Relaxed structures: P63/mmc Ti3SiC2(0001) on Fm-3m TaN(100)

6 cells of Ti3SiC2(0001) on 5 of TaN(100), with [11-20] along [011]; the film is strained by +1.2% and −2.6% in the plane and +0.5% along its normal. The learned potential PET-MAD placed the film on the substrate, for up to three pairs of terminations. DFT then relaxed up to 6 Å on each side of the interface, with the rest of the substrate held and the rest of the film rigid, and the same atoms of each slab alone.

The interface (24 C, 30 N, 12 Si, 30 Ta and 36 Ti atoms), relaxed in r2SCAN+rVV10:
132
Lattice="3.1032 0 0 0 15.5158 0 0 0 43.2" pbc="T T F"
N 2.826 3.003 6.751
N 2.826 6.106 6.751
N 2.826 9.209 6.751
N 2.826 12.312 6.751
N 2.826 15.415 6.751
Ta 1.272 1.448 7.112
Ta 1.272 4.551 7.112
Ta 1.272 7.654 7.112
Ta 1.272 10.757 7.112
Ta 1.272 13.86 7.112
Ta 2.865 3.025 9.037
Ta 2.865 6.128 9.037
Ta 2.865 9.231 9.037
Ta 2.865 12.334 9.037
Ta 2.865 15.437 9.037
N 1.314 1.476 9.289
N 1.314 4.58 9.289
N 1.314 7.683 9.289
N 1.314 10.786 9.289
N 1.314 13.889 9.289
N 2.802 3.011 11.292
N 2.802 6.114 11.292
N 2.802 9.217 11.292
N 2.802 12.32 11.292
N 2.802 15.423 11.292
Ta 1.259 1.462 11.503
Ta 1.259 4.565 11.503
Ta 1.259 7.668 11.503
Ta 1.259 10.771 11.503
Ta 1.259 13.874 11.503
Ta 3.071 0.105 13.503
Ta 3.096 3.19 13.499
Ta 3.102 6.26 13.478
Ta 3.079 9.341 13.51
Ta 3.048 12.573 13.485
N 1.506 10.955 13.638
N 1.527 1.649 13.798
N 1.53 4.707 13.816
N 1.532 7.801 13.787
N 1.51 14.078 13.782
N 3.052 6.262 15.628
N 3.035 0.032 15.704
N 3.04 3.171 15.817
N 3.038 9.308 15.762
Ta 1.462 10.869 15.784
N 3.037 12.464 15.793
Ta 1.467 1.565 16.025
Ta 1.493 4.801 16.05
Ta 1.483 7.706 16.058
Ta 1.481 14.036 16.053
N 1.493 10.847 17.831
Ta 3.049 0.305 17.948
Ta 3.04 9.233 18.008
Ta 0.037 3.38 18.059
Ta 3.047 12.5 18.057
N 1.536 1.801 18.326
Ta 3.068 6.295 18.368
N 1.523 4.685 19.151
N 1.503 7.969 19.234
N 1.499 13.064 19.391
Ti 1.496 1.205 20.5
Ti 3.055 14.054 20.538
Ti 3.059 8.781 20.749
Ti 1.5 11.496 20.666
Ti 3.045 3.963 20.772
Ti 1.504 6.355 20.753
C 3.05 2.084 21.654
C 1.501 14.994 21.692
C 1.504 9.734 21.785
C 3.053 12.348 21.773
C 1.497 4.651 21.94
C 3.056 7.184 21.906
Ti 3.052 0.309 22.986
Ti 1.502 13.252 23.044
Ti 1.499 2.877 23.064
Ti 3.052 5.479 23.143
Ti 1.504 8.055 23.129
Ti 3.054 10.639 23.068
C 1.501 1.157 24.324
C 1.502 11.512 24.347
C 3.053 14.1 24.33
C 3.053 3.735 24.372
C 1.502 6.337 24.405
C 3.054 8.932 24.376
Ti 3.054 2.017 25.472
Ti 1.502 4.603 25.472
Ti 3.054 7.189 25.472
Ti 1.502 9.775 25.472
Ti 3.054 12.361 25.472
Ti 1.502 14.947 25.472
Si 3.058 0.274 27.505
Si 1.507 2.86 27.505
Si 3.058 5.446 27.505
Si 1.507 8.032 27.505
Si 3.058 10.618 27.505
Si 1.507 13.204 27.505
Ti 3.061 2.017 29.537
Ti 1.51 4.603 29.537
Ti 3.061 7.189 29.537
Ti 1.51 9.775 29.537
Ti 3.061 12.361 29.537
Ti 1.51 14.947 29.537
C 1.509 1.16 30.653
C 3.061 3.746 30.653
C 1.509 6.332 30.653
C 3.061 8.918 30.653
C 1.509 11.504 30.653
C 3.061 14.09 30.653
Ti 3.059 0.304 31.944
Ti 1.507 2.89 31.944
Ti 3.059 5.476 31.944
Ti 1.507 8.062 31.944
Ti 3.059 10.648 31.944
Ti 1.507 13.234 31.944
C 3.06 2.029 33.225
C 1.508 4.615 33.225
C 3.06 7.201 33.225
C 1.508 9.787 33.225
C 3.06 12.373 33.225
C 1.508 14.959 33.225
Ti 1.509 1.175 34.35
Ti 3.06 3.761 34.35
Ti 1.509 6.347 34.35
Ti 3.06 8.933 34.35
Ti 1.509 11.519 34.35
Ti 3.06 14.105 34.35
Si 3.052 0.341 36.473
Si 1.5 2.927 36.473
Si 3.052 5.513 36.473
Si 1.5 8.099 36.473
Si 3.052 10.685 36.473
Si 1.5 13.271 36.473

The strained slab of P63/mmc Ti3SiC2(0001) alone (24 C, 12 Si and 36 Ti atoms), relaxed in r2SCAN+rVV10:
72
Lattice="3.1032 0 0 0 15.5158 0 0 0 28.8" pbc="T T F"
Ti 1.354 0.989 6.535
Ti 2.906 3.575 6.535
Ti 1.354 6.161 6.535
Ti 2.906 8.747 6.535
Ti 1.354 11.333 6.535
Ti 2.906 13.919 6.535
C 2.906 1.837 7.577
C 1.354 4.423 7.577
C 2.906 7.009 7.577
C 1.354 9.595 7.577
C 2.906 12.181 7.577
C 1.354 14.767 7.577
Ti 2.906 0.114 8.91
Ti 1.354 2.7 8.91
Ti 2.906 5.286 8.91
Ti 1.354 7.872 8.91
Ti 2.906 10.458 8.91
Ti 1.354 13.044 8.91
C 1.354 0.973 10.178
C 2.906 3.559 10.178
C 1.354 6.145 10.178
C 2.906 8.731 10.178
C 1.354 11.317 10.178
C 2.906 13.903 10.178
Ti 2.905 1.826 11.285
Ti 1.354 4.412 11.285
Ti 2.905 6.998 11.285
Ti 1.354 9.584 11.285
Ti 2.905 12.17 11.285
Ti 1.354 14.756 11.285
Si 2.91 0.084 13.318
Si 1.358 2.67 13.318
Si 2.91 5.256 13.318
Si 1.358 7.842 13.318
Si 2.91 10.428 13.318
Si 1.358 13.014 13.318
Ti 2.913 1.827 15.35
Ti 1.361 4.413 15.35
Ti 2.913 6.999 15.35
Ti 1.361 9.585 15.35
Ti 2.913 12.171 15.35
Ti 1.361 14.757 15.35
C 1.361 0.969 16.466
C 2.913 3.555 16.466
C 1.361 6.141 16.466
C 2.913 8.727 16.466
C 1.361 11.313 16.466
C 2.913 13.899 16.466
Ti 2.911 0.114 17.757
Ti 1.359 2.7 17.757
Ti 2.911 5.286 17.757
Ti 1.359 7.872 17.757
Ti 2.911 10.458 17.757
Ti 1.359 13.044 17.757
C 2.911 1.839 19.039
C 1.36 4.425 19.039
C 2.911 7.01 19.039
C 1.36 9.596 19.039
C 2.911 12.182 19.039
C 1.36 14.768 19.039
Ti 1.36 0.984 20.164
Ti 2.912 3.57 20.164
Ti 1.36 6.156 20.164
Ti 2.912 8.742 20.164
Ti 1.36 11.328 20.164
Ti 2.912 13.914 20.164
Si 2.904 0.151 22.286
Si 1.352 2.736 22.286
Si 2.904 5.322 22.286
Si 1.352 7.909 22.286
Si 2.904 10.494 22.286
Si 1.352 13.08 22.286

The interface (24 C, 30 N, 12 Si, 30 Ta and 36 Ti atoms), relaxed in r2SCAN+rVV10:
132
Lattice="3.1032 0 0 0 15.5158 0 0 0 43.2" pbc="T T F"
N 2.826 3.003 6.75
N 2.826 6.106 6.75
N 2.826 9.209 6.75
N 2.826 12.312 6.75
N 2.826 15.415 6.75
Ta 1.272 1.448 7.111
Ta 1.272 4.551 7.111
Ta 1.272 7.654 7.111
Ta 1.272 10.757 7.111
Ta 1.272 13.86 7.111
Ta 2.865 3.025 9.036
Ta 2.865 6.128 9.036
Ta 2.865 9.231 9.036
Ta 2.865 12.334 9.036
Ta 2.865 15.437 9.036
N 1.314 1.476 9.288
N 1.314 4.58 9.288
N 1.314 7.683 9.288
N 1.314 10.786 9.288
N 1.314 13.889 9.288
N 2.802 3.011 11.291
N 2.802 6.114 11.291
N 2.802 9.217 11.291
N 2.802 12.32 11.291
N 2.802 15.423 11.291
Ta 1.259 1.462 11.502
Ta 1.259 4.565 11.502
Ta 1.259 7.668 11.502
Ta 1.259 10.771 11.502
Ta 1.259 13.874 11.502
Ta 3.081 0 13.476
Ta 3.056 3.102 13.493
Ta 3.06 6.238 13.477
Ta 3.058 9.347 13.513
Ta 3.08 12.419 13.495
N 1.513 1.564 13.738
N 1.507 4.654 13.713
N 1.502 7.809 13.735
N 1.525 13.954 13.731
N 1.515 10.88 13.776
N 3.006 3.085 15.745
N 2.975 6.173 15.718
N 2.987 15.49 15.712
N 2.998 9.282 15.835
N 3 12.421 15.774
Ta 1.404 4.681 15.947
Ta 1.435 1.456 15.981
Ta 1.433 7.614 15.957
Ta 1.395 10.859 15.957
Ta 1.418 14.026 15.959
Ta 3 0.047 18.014
N 1.447 1.682 18.045
N 1.454 4.465 17.98
Ta 3.001 6.128 18.017
N 1.446 7.816 18
N 1.463 10.921 18.001
N 1.454 13.844 17.987
Ta 2.998 9.294 18.573
Ta 2.996 3.103 18.752
Ta 2.997 12.46 18.796
Si 2.985 0.202 20.642
Si 2.988 5.348 20.632
Si 1.438 8.84 20.646
Si 1.438 3.308 20.793
Si 2.988 10.761 20.844
Si 1.432 13.389 20.772
Ti 2.98 2.244 22.709
Ti 2.979 7.462 22.674
Ti 1.428 15.168 22.748
Ti 1.429 4.867 22.787
Ti 2.979 12.586 22.816
Ti 1.429 10.071 22.857
C 1.427 1.407 23.843
C 1.427 6.622 23.812
C 2.979 3.983 23.866
C 2.979 9.157 23.884
C 1.427 11.772 23.941
C 2.978 14.337 23.881
Ti 2.978 0.556 25.146
Ti 1.426 3.132 25.147
Ti 2.978 5.734 25.148
Ti 1.426 8.302 25.15
Ti 2.978 10.894 25.198
Ti 1.426 13.493 25.173
C 2.978 2.281 26.439
C 1.426 4.867 26.439
C 2.978 7.453 26.439
C 1.426 10.039 26.439
C 2.978 12.625 26.439
C 1.426 15.211 26.439
Ti 1.426 1.424 27.554
Ti 2.977 4.01 27.554
Ti 1.426 6.596 27.554
Ti 2.977 9.182 27.554
Ti 1.426 11.768 27.554
Ti 2.977 14.354 27.554
Si 2.972 0.582 29.588
Si 1.421 3.168 29.588
Si 2.972 5.754 29.588
Si 1.421 8.34 29.588
Si 2.972 10.926 29.588
Si 1.421 13.512 29.588
Ti 1.418 1.424 31.622
Ti 2.97 4.01 31.622
Ti 1.418 6.596 31.622
Ti 2.97 9.182 31.622
Ti 1.418 11.768 31.622
Ti 2.97 14.354 31.622
C 2.97 2.278 32.727
C 1.419 4.864 32.727
C 2.97 7.45 32.727
C 1.419 10.036 32.727
C 2.97 12.622 32.727
C 1.419 15.208 32.727
Ti 2.97 0.551 34.011
Ti 1.418 3.137 34.011
Ti 2.97 5.723 34.011
Ti 1.418 8.309 34.011
Ti 2.97 10.895 34.011
Ti 1.418 13.481 34.011
C 1.417 1.406 35.326
C 2.968 3.992 35.326
C 1.417 6.578 35.326
C 2.968 9.164 35.326
C 1.417 11.75 35.326
C 2.968 14.336 35.326
Ti 2.968 2.257 36.392
Ti 1.416 4.843 36.392
Ti 2.968 7.429 36.392
Ti 1.416 10.015 36.392
Ti 2.968 12.601 36.392
Ti 1.416 15.187 36.392

The strained slab of P63/mmc Ti3SiC2(0001) alone (24 C, 12 Si and 36 Ti atoms), relaxed in r2SCAN+rVV10:
72
Lattice="3.1032 0 0 0 15.5158 0 0 0 30.24" pbc="T T F"
Si 1.344 7.958 7.237
Si 2.933 14.007 7.247
Si 1.351 2.741 7.301
Si 2.912 5.921 7.279
Si 2.923 0.796 7.366
Si 2.896 9.901 7.385
Ti 1.346 4.804 9.377
Ti 2.896 12.567 9.414
Ti 2.897 2.215 9.543
Ti 2.896 7.409 9.483
Ti 1.345 9.906 9.519
Ti 1.346 15.163 9.456
C 2.897 3.971 10.523
C 1.344 11.713 10.484
C 1.346 1.352 10.603
C 1.345 6.519 10.554
C 2.896 9.116 10.629
C 2.898 14.278 10.56
Ti 2.897 5.672 11.834
Ti 1.345 13.43 11.837
Ti 2.897 0.486 11.863
Ti 1.345 3.098 11.865
Ti 1.345 8.245 11.875
Ti 2.896 10.849 11.855
C 2.896 2.226 13.131
C 1.345 4.812 13.131
C 2.896 7.398 13.131
C 1.345 9.984 13.131
C 2.896 12.57 13.131
C 1.345 15.156 13.131
Ti 1.344 1.369 14.246
Ti 2.896 3.955 14.246
Ti 1.344 6.541 14.246
Ti 2.896 9.127 14.246
Ti 1.344 11.713 14.246
Ti 2.896 14.299 14.246
Si 2.891 0.527 16.28
Si 1.339 3.113 16.28
Si 2.891 5.699 16.28
Si 1.339 8.285 16.28
Si 2.891 10.871 16.28
Si 1.339 13.457 16.28
Ti 1.337 1.369 18.314
Ti 2.889 3.955 18.314
Ti 1.337 6.541 18.314
Ti 2.889 9.127 18.314
Ti 1.337 11.713 18.314
Ti 2.889 14.299 18.314
C 2.889 2.224 19.419
C 1.338 4.809 19.419
C 2.889 7.396 19.419
C 1.338 9.981 19.419
C 2.889 12.567 19.419
C 1.338 15.153 19.419
Ti 2.889 0.496 20.703
Ti 1.337 3.082 20.703
Ti 2.889 5.668 20.703
Ti 1.337 8.254 20.703
Ti 2.889 10.84 20.703
Ti 1.337 13.426 20.703
C 1.335 1.351 22.018
C 2.887 3.937 22.018
C 1.335 6.523 22.018
C 2.887 9.109 22.018
C 1.335 11.695 22.018
C 2.887 14.281 22.018
Ti 2.886 2.202 23.084
Ti 1.335 4.788 23.084
Ti 2.886 7.374 23.084
Ti 1.335 9.96 23.084
Ti 2.886 12.546 23.084
Ti 1.335 15.132 23.084
